Crystal record: Rb2Na2HgP2 (R-3m)

This crystal was modelled from Rb2K2HgP2 (R-3m; itself a constructed crystal) by replacing K by Na.

How was it computed?
VASP relaxed the cell in r2SCAN, with PBE PAW potentials (Na_pv, P, Rb_sv, Hg), a 450 eV cutoff, Gaussian smearing of 0.02 eV. That geometry also served for the hybrid HSE06 (VASP).

Computing times, on virtual CPUs of a shared Intel Xeon server
Method | k-points | One run
r2SCAN (VASP) | 5×5×5 | 2.8 min on 1 CPU
HLE17 (VASP) | 5×5×5 | 3.6 min on 1 CPU
HSE06 (VASP) | 3×3×3 | 2.8 min on 2 CPUs
One run is the wall time to compute the 7-atom cell from scratch, at fixed geometry with those k-points, plus any analysis of its bands, orbitals and charges, which differs between methods.

Spin-orbit coupling is left out of the properties listed below, though the crystal holds Hg. The formation energy's elemental references include orthorhombic P. For the thermal conductivity, force constants were fitted to randomly displaced supercells, with k-meshes of their own, for the phonons' Boltzmann equation with three-phonon, four-phonon and isotope scattering. The crystal is perfect, ordered and at its 0 K volume, and conduction and scattering by electrons are left out. With r2SCAN or PBEsol, half of about 90 measured crystals came within a fifth and nine in ten within a factor of 2, not counting the softest and most anharmonic, for which no value is given. Heat that tunnels between modes is added, by Wigner's formula. Where no program gave Born charges under r2SCAN, PBEsol's were used, which in eleven tests changed a value by up to 4%. Where vibrations are sensitive to thermal motion, as here, PBEsol has typically come out a sixth too low. A random alloy can conduct several times less than an ordered one, and tens of times less if its masses differ widely. A learned potential lacks long-range dipole forces, and is typically 10 to 25% from DFT.

Where are the atoms?
The crystal is trigonal (R-3m). Its primitive cell in JSON:
{"lattice_angstrom": [[2.6379, 4.569, 0.0], [-2.6379, 4.569, 0.0], [0.0, -3.046, 9.6648]], "species": ["P", "P", "Na", "Na", "Rb", "Rb", "Hg"], "fractional": [[0.0822, 0.0822, 0.2465], [0.9178, 0.9178, 0.7535], [0.3892, 0.3892, 0.1675], [0.6108, 0.6108, 0.8325], [0.2046, 0.2046, 0.6139], [0.7954, 0.7954, 0.3861], [0.0, 0.0, 0.0]]}

What does the calculation predict?
Property | Method and value
Band gap (eV) | r2SCAN gives 1.17, HSE06 gives 1.51
Formation energy (eV/atom) | r2SCAN gives −0.417
Volume per atom (Å³) | r2SCAN gives 33.28
Mean lattice thermal conductivity at 300 K (W/(m K)) | r2SCAN gives 0.704

In r2SCAN the valence edge is mainly P p. All-electron LDA (VWN) in the program FLEUR disagrees on the band gap, giving 0.66 eV. The machine-learned potential PET-MAD-S 1.6+D3(BJ) disagrees on the mean lattice thermal conductivity at 300 K, giving 0.883 W/(m K).

What is known of its stability?
At 0 K, PBEsol in the program VASP finds no imaginary vibration at the zone centre.